Relaxed surfaces of Sc5As4S (Immm)

Miller indices refer to the conventional cell with roughly a = 3.8 Å, b = 5.4 Å, c = 19.2 Å. A slab's termination, or an adsorbate's site, needn't be the most stable one. Unless it was free, the lattice is the bulk crystal's, which may come from another functional.

A (010) slab (16 As, 4 S and 20 Sc atoms), relaxed in r2SCAN:
40
Lattice="3.8385 0 0 0 19.175 0 0 0 23.0383" pbc="T T F"
As 1.919 1.912 7.324
As 1.919 5.806 7.31
As 1.919 13.369 7.31
As 1.919 17.263 7.324
S 1.919 9.588 7.481
Sc 0 0 7.589
Sc 0 3.839 7.554
Sc 0 7.655 7.636
Sc 0 11.52 7.636
Sc 0 15.336 7.554
Sc 1.919 1.925 10.098
Sc 1.919 5.746 10.143
Sc 1.919 13.429 10.143
Sc 1.919 17.25 10.098
S 0 0 10.151
As 0 3.815 10.178
As 0 7.682 10.232
Sc 1.919 9.588 10.197
As 0 11.493 10.232
As 0 15.36 10.178
Sc 0 0 12.841
As 1.919 1.905 12.807
As 1.919 17.27 12.807
Sc 0 3.842 12.895
As 1.919 5.773 12.86
Sc 0 7.663 12.94
S 1.919 9.588 12.887
Sc 0 11.512 12.94
As 1.919 13.402 12.86
Sc 0 15.333 12.895
Sc 1.919 1.933 15.402
Sc 1.919 9.588 15.45
Sc 1.919 17.242 15.402
Sc 1.919 5.748 15.485
Sc 1.919 13.427 15.485
S 0 0 15.557
As 0 3.782 15.728
As 0 7.676 15.714
As 0 11.499 15.714
As 0 15.393 15.728
